Relaxed structures from a DFT study of RuCp2 adsorbed on bare θ-TaN(0001), ending in Ta

They can include metastable forms and reference structures, such as a clean host or a free molecule. Learned potentials proposed many of the starting structures, and made any amorphous part.

A slab (C10H10N36RuTa48), relaxed in r2SCAN+rVV10 with the first 36 atoms held:
105
Lattice="10.1499 0 0 -5.0749 8.79 0 0 0 30" pbc="T T F"
Ta 0 0 5
Ta 5.075 0 5
Ta 2.537 1.465 5
Ta 7.612 1.465 5
Ta 0 2.93 5
Ta 5.075 2.93 5
Ta -2.537 4.395 5
Ta 2.537 4.395 5
Ta 0 5.86 5
Ta 5.075 5.86 5
Ta -2.537 7.325 5
Ta 2.537 7.325 5
N 3.383 0 6.44
N 8.458 0 6.44
N 0.846 1.465 6.44
N 5.921 1.465 6.44
N -1.692 2.93 6.44
N 3.383 2.93 6.44
N 0.846 4.395 6.44
N 5.921 4.395 6.44
N -1.692 5.86 6.44
N 3.383 5.86 6.44
N -4.229 7.325 6.44
N 0.846 7.325 6.44
Ta 0 0 7.88
Ta 5.075 0 7.88
Ta 2.537 1.465 7.88
Ta 7.612 1.465 7.88
Ta 0 2.93 7.88
Ta 5.075 2.93 7.88
Ta -2.537 4.395 7.88
Ta 2.537 4.395 7.88
Ta 0 5.86 7.88
Ta 5.075 5.86 7.88
Ta -2.537 7.325 7.88
Ta 2.537 7.325 7.88
N 0.847 1.465 9.32
N 5.917 1.469 9.322
N -1.692 2.932 9.327
N 3.388 2.93 9.324
N 0.845 4.392 9.322
N 5.921 4.394 9.332
N -1.696 5.86 9.327
N 3.384 5.858 9.323
N -4.228 7.322 9.325
N 0.843 7.322 9.319
N -1.695 8.787 9.324
N 3.382 8.789 9.315
Ta 0.001 0.001 10.755
Ta 5.071 0.001 10.76
Ta 2.543 1.464 10.765
Ta 7.611 1.464 10.759
Ta -0.001 2.925 10.768
Ta 5.079 2.937 10.785
Ta 2.542 4.392 10.766
Ta 7.611 4.393 10.784
Ta -0.005 5.854 10.761
Ta 5.072 5.859 10.777
Ta -2.542 7.326 10.781
Ta 2.532 7.322 10.755
N 3.384 0.002 12.189
N 0.857 1.458 12.179
N 5.911 1.462 12.18
N -1.682 2.918 12.201
N 3.398 2.932 12.201
N 0.857 4.38 12.174
N 5.926 4.397 12.223
N -1.696 5.875 12.194
N 3.359 5.871 12.175
N -4.234 7.341 12.188
N 0.829 7.312 12.171
N 3.376 8.784 12.152
Ta -0.025 0.057 13.616
Ta 7.55 1.391 13.629
Ta 2.571 1.466 13.632
Ta 2.514 4.352 13.634
Ta 0.025 5.878 13.621
Ta 2.503 7.34 13.642
Ta -0.025 8.77 13.624
Ta 0.07 2.942 13.665
Ta 5.114 2.954 13.709
Ta -2.454 4.37 13.687
Ta 5.018 5.954 13.656
Ta -2.534 7.305 13.694
C 7.471 2.576 15.534
C -1.388 3.381 15.455
C 3.886 6.669 15.458
C 5.182 7.476 15.512
H 7.721 1.433 15.6
H 4.925 8.599 15.624
H -0.477 2.763 15.735
H 2.984 7.3 15.727
Ru 6.324 4.991 15.793
C -1.683 4.511 16.396
C 4.15 5.549 16.408
H 3.407 4.788 16.622
H -0.959 5.293 16.592
C 6.721 3.065 16.714
C 5.952 6.939 16.673
H -3.391 7.492 17.139
H 5.937 2.482 17.18
C 7.492 4.088 17.35
C 5.155 5.95 17.333
H 5.289 5.572 18.336
H 7.382 4.46 18.359

A slab (C10H10N36RuTa48), relaxed in r2SCAN+rVV10 with the first 36 atoms held:
105
Lattice="10.1499 0 0 -5.0749 8.79 0 0 0 30" pbc="T T F"
Ta 0 0 5
Ta 5.075 0 5
Ta 2.537 1.465 5
Ta 7.612 1.465 5
Ta 0 2.93 5
Ta 5.075 2.93 5
Ta -2.537 4.395 5
Ta 2.537 4.395 5
Ta 0 5.86 5
Ta 5.075 5.86 5
Ta -2.537 7.325 5
Ta 2.537 7.325 5
N 3.383 0 6.44
N 8.458 0 6.44
N 0.846 1.465 6.44
N 5.921 1.465 6.44
N -1.692 2.93 6.44
N 3.383 2.93 6.44
N 0.846 4.395 6.44
N 5.921 4.395 6.44
N -1.692 5.86 6.44
N 3.383 5.86 6.44
N -4.229 7.325 6.44
N 0.846 7.325 6.44
Ta 0 0 7.88
Ta 5.075 0 7.88
Ta 2.537 1.465 7.88
Ta 7.612 1.465 7.88
Ta 0 2.93 7.88
Ta 5.075 2.93 7.88
Ta -2.537 4.395 7.88
Ta 2.537 4.395 7.88
Ta 0 5.86 7.88
Ta 5.075 5.86 7.88
Ta -2.537 7.325 7.88
Ta 2.537 7.325 7.88
N 3.381 0.005 9.32
N 0.848 1.464 9.323
N 5.917 1.47 9.325
N 3.386 2.933 9.334
N 8.458 2.928 9.317
N 0.849 4.394 9.328
N 5.915 4.394 9.332
N -1.692 5.86 9.317
N 3.386 5.855 9.334
N 0.848 7.324 9.324
N 5.917 7.319 9.325
N 3.38 8.784 9.321
Ta 5.071 0.004 10.758
Ta 2.539 1.474 10.772
Ta 7.608 1.463 10.755
Ta 0.001 2.928 10.759
Ta 5.075 2.933 10.791
Ta 2.539 4.394 10.79
Ta 7.611 4.394 10.754
Ta 0.001 5.86 10.759
Ta 5.076 5.856 10.791
Ta -2.542 7.325 10.754
Ta 2.539 7.314 10.773
Ta 5.07 8.784 10.758
N 3.369 0.018 12.181
N 0.843 1.448 12.169
N 5.925 1.458 12.182
N 3.401 2.932 12.23
N 8.456 2.92 12.156
N 0.828 4.394 12.204
N 5.932 4.394 12.227
N -1.694 5.867 12.155
N 3.403 5.855 12.231
N -4.224 7.331 12.182
N 0.843 7.339 12.169
N 3.368 8.77 12.182
Ta 5.078 0.017 13.618
Ta 7.622 1.413 13.602
Ta -0.035 2.84 13.637
Ta -2.452 4.395 13.606
Ta -0.036 5.948 13.639
Ta -2.526 7.375 13.6
Ta 5.078 8.769 13.62
Ta 2.527 1.441 13.662
Ta 2.447 4.394 13.687
Ta 2.528 7.348 13.665
Ta 5.12 2.923 13.762
Ta 5.121 5.867 13.763
C 6.299 4.393 15.335
C 0.991 3.646 15.496
C 0.992 5.143 15.498
H -0.106 3.254 15.592
H 7.441 4.392 15.605
H -0.107 5.534 15.592
H 5.776 2.195 15.803
H 5.782 6.591 15.815
C 5.559 3.263 16.035
Ru 3.694 4.397 15.979
C 5.562 5.524 16.041
C 1.87 3.238 16.611
C 1.867 5.548 16.617
H 1.942 2.214 16.956
H 1.933 6.571 16.968
C 5.219 3.682 17.375
C 2.154 4.392 17.409
C 5.221 5.1 17.379
H 4.993 3.028 18.205
H 4.999 5.75 18.213
H 2.497 4.39 18.435

A slab (C10H10N36RuTa48), relaxed in rev-vdW-DF2 with the first 36 atoms held:
105
Lattice="10.1844 0 0 -5.0922 8.8199 0 0 0 30.102" pbc="T T F"
Ta 0 0 5.017
Ta 5.092 0 5.017
Ta 2.546 1.47 5.017
Ta 7.638 1.47 5.017
Ta 0 2.94 5.017
Ta 5.092 2.94 5.017
Ta -2.546 4.41 5.017
Ta 2.546 4.41 5.017
Ta 0 5.88 5.017
Ta 5.092 5.88 5.017
Ta -2.546 7.35 5.017
Ta 2.546 7.35 5.017
N 3.394 0 6.462
N 8.487 0 6.462
N 0.849 1.47 6.462
N 5.941 1.47 6.462
N -1.698 2.94 6.462
N 3.395 2.94 6.462
N 0.849 4.41 6.462
N 5.941 4.41 6.462
N -1.698 5.88 6.462
N 3.394 5.88 6.462
N -4.243 7.35 6.462
N 0.849 7.35 6.462
Ta 0 0 7.907
Ta 5.092 0 7.907
Ta 2.546 1.47 7.907
Ta 7.638 1.47 7.907
Ta 0 2.94 7.907
Ta 5.092 2.94 7.907
Ta -2.546 4.41 7.907
Ta 2.546 4.41 7.907
Ta 0 5.88 7.907
Ta 5.092 5.88 7.907
Ta -2.546 7.35 7.907
Ta 2.546 7.35 7.907
N 8.486 -0.001 9.347
N 0.851 1.47 9.351
N 5.938 1.474 9.354
N -1.698 2.942 9.358
N 3.4 2.94 9.356
N 0.849 4.408 9.353
N 5.941 4.41 9.363
N -1.701 5.88 9.358
N 3.396 5.879 9.355
N -4.242 7.348 9.356
N 0.846 7.348 9.351
N -1.7 8.817 9.356
Ta 0.002 0.002 10.79
Ta 5.089 0.002 10.798
Ta 2.553 1.469 10.802
Ta 7.638 1.468 10.796
Ta 0 2.936 10.804
Ta 5.096 2.948 10.82
Ta 2.55 4.407 10.803
Ta 7.638 4.408 10.818
Ta -0.005 5.876 10.798
Ta 5.089 5.88 10.813
Ta 2.541 7.347 10.793
Ta -2.55 7.351 10.816
N 3.396 0.003 12.231
N 0.861 1.465 12.22
N 5.932 1.469 12.222
N -1.687 2.928 12.239
N 3.413 2.943 12.242
N 0.859 4.396 12.215
N -1.7 5.895 12.234
N 3.371 5.891 12.215
N 0.834 7.338 12.214
N -4.247 7.367 12.227
N 3.392 8.814 12.196
N 5.945 4.416 12.263
Ta -0.021 0.061 13.657
Ta 7.576 1.399 13.672
Ta 2.58 1.469 13.676
Ta 0.066 2.955 13.709
Ta 5.128 2.97 13.747
Ta -2.467 4.383 13.725
Ta 2.522 4.37 13.677
Ta 0.025 5.896 13.667
Ta 5.042 5.978 13.703
Ta -2.543 7.325 13.734
Ta 2.516 7.359 13.69
Ta -0.021 8.801 13.672
C -1.374 3.445 15.518
C 3.917 6.716 15.517
H 7.809 1.466 15.642
C 7.53 2.614 15.573
C 5.214 7.525 15.558
H 4.953 8.66 15.669
H -0.446 2.827 15.79
H 3.007 7.358 15.78
Ru 6.346 5.019 15.85
C -1.686 4.552 16.484
C 4.181 5.604 16.483
H 3.429 4.845 16.713
H -0.976 5.355 16.693
C 5.996 6.994 16.715
C 6.758 3.078 16.755
H 5.972 2.473 17.21
H -3.364 7.549 17.167
C 7.512 4.103 17.419
C 5.2 6.011 17.397
H 7.382 4.458 18.44
H 5.34 5.65 18.415

A slab (C10H10N36RuTa48), relaxed in vdW-DF2 with the first 36 atoms held:
105
Lattice="10.427 0 0 -5.2135 9.03 0 0 0 30.819" pbc="T T F"
Ta 0 0 5.137
Ta 5.214 0 5.137
Ta 2.606 1.505 5.137
Ta 7.82 1.505 5.137
Ta 0 3.01 5.137
Ta 5.214 3.01 5.137
Ta -2.606 4.515 5.137
Ta 2.606 4.515 5.137
Ta 0 6.02 5.137
Ta 5.213 6.02 5.137
Ta -2.606 7.525 5.137
Ta 2.606 7.525 5.137
N 3.475 0 6.616
N 8.689 0 6.616
N 0.869 1.505 6.616
N 6.083 1.505 6.616
N -1.738 3.01 6.616
N 3.475 3.01 6.616
N 0.869 4.515 6.616
N 6.083 4.515 6.616
N -1.738 6.02 6.616
N 3.475 6.02 6.616
N -4.345 7.525 6.616
N 0.869 7.525 6.616
Ta 0 0 8.095
Ta 5.214 0 8.095
Ta 2.606 1.505 8.095
Ta 7.82 1.505 8.095
Ta 0 3.01 8.095
Ta 5.214 3.01 8.095
Ta -2.606 4.515 8.095
Ta 2.606 4.515 8.095
Ta 0 6.02 8.095
Ta 5.213 6.02 8.095
Ta -2.606 7.525 8.095
Ta 2.606 7.525 8.095
N 8.688 -0.001 9.57
N 0.869 1.504 9.574
N 6.08 1.509 9.576
N -1.739 3.012 9.582
N 3.48 3.01 9.576
N 0.867 4.512 9.574
N 6.082 4.515 9.588
N -1.743 6.019 9.581
N 3.477 6.019 9.578
N -4.344 7.522 9.58
N 0.867 7.522 9.572
N -1.741 9.027 9.577
Ta 0 0.001 11.052
Ta 5.212 0.002 11.052
Ta 2.612 1.503 11.056
Ta 7.82 1.505 11.057
Ta -0.004 3.005 11.063
Ta 5.219 3.018 11.078
Ta 2.612 4.514 11.056
Ta 7.818 4.513 11.083
Ta -0.006 6.014 11.053
Ta 5.211 6.02 11.079
Ta -2.614 7.525 11.075
Ta 2.603 7.522 11.051
N 3.479 0.002 12.508
N 0.877 1.498 12.504
N 6.079 1.5 12.502
N -1.732 3 12.53
N 3.489 3.013 12.517
N 0.879 4.494 12.493
N -1.742 6.033 12.52
N 3.454 6.033 12.497
N 0.858 7.51 12.493
N 6.07 7.538 12.516
N 3.47 9.027 12.484
N 6.083 4.518 12.559
Ta -0.015 0.062 13.996
Ta 7.744 1.415 14.012
Ta 2.638 1.5 14
Ta 0.084 3.022 14.044
Ta 2.569 4.465 13.993
Ta 0.037 6.046 13.989
Ta 2.56 7.535 14.021
Ta -0.022 9.02 13.994
Ta 5.221 3.056 14.073
Ta -2.516 4.47 14.083
Ta 5.139 6.145 14.066
Ta -2.561 7.509 14.058
C 7.809 2.614 15.996
C -1.382 3.494 15.953
C 3.974 6.894 15.966
C 5.248 7.709 15.999
H 8.072 1.496 16.051
H 5.041 8.822 16.096
H -0.428 2.935 16.183
Ru 6.498 5.101 16.192
H 3.048 7.506 16.156
C -1.701 4.57 16.957
C 4.193 5.82 16.984
C 6.972 3.087 17.136
C 6.079 7.145 17.113
H 3.447 5.075 17.227
H -1.012 5.369 17.193
H -3.511 7.68 17.544
H 6.18 2.485 17.561
C 7.69 4.121 17.827
C 5.287 6.17 17.813
H 7.499 4.487 18.825
H 5.487 5.765 18.793
